Crystal record: Sc3Ge2Cl (P-3m1)

This crystal was modelled from Sc3C2Cl (P-3m1; itself a randomly generated crystal) by replacing C by Ge.

Method
PBEsol: plane-wave DFT (GPAW), gave the structure
PET-OMAD-S: machine-learned potential, relaxed for itself
rSCAN: meta-GGA DFT (VASP), at the PBEsol geometry

Computing times, on virtual CPUs of a shared server
Method | k-points | One run
PBEsol (GPAW) | 11×11×4 | 14 min on 2 CPUs
rSCAN (VASP) | 11×11×4 | not given
PET-OMAD-S | n/a | under 1 s on 1 CPU
One run is the wall time to compute the 6-atom cell from scratch, at fixed geometry with those k-points, plus any analysis of its bands, orbitals and charges, which differs between methods.

The density of states is a broadened average over interpolated bands, and can be 20% or more from the value at the Fermi level itself.

Structure
The crystal is trigonal (P-3m1). Its primitive cell in extended XYZ format, in Å:
6
Lattice="3.8437 0 0 -1.9218 3.3287 0 0 0 9.4801" pbc="T T T"
Ge 1.922 1.11 6.325
Ge 0 2.219 3.155
Cl 0 0 0
Sc 0 0 4.74
Sc 0 2.219 7.719
Sc 1.922 1.11 1.761

Properties
Property | Method and value
Formation energy (eV/atom) | PBEsol gives −1.000, PET-OMAD-S gives −1.013
Volume per atom (Å³) | PBEsol gives 20.22, PET-OMAD-S gives 20.25
Bulk modulus (GPa) | PET-OMAD-S gives 48
Density of states at E_F (states/eV per atom) | PBEsol gives 0.31, rSCAN gives 0.23
Highest phonon at Γ (cm⁻¹) | PBEsol gives 271, PET-OMAD-S gives 271

It has no band gap in PBEsol, and the states at the Fermi level are mainly Sc d.

Stability
At 0 K, PBEsol finds no imaginary vibration at the zone centre.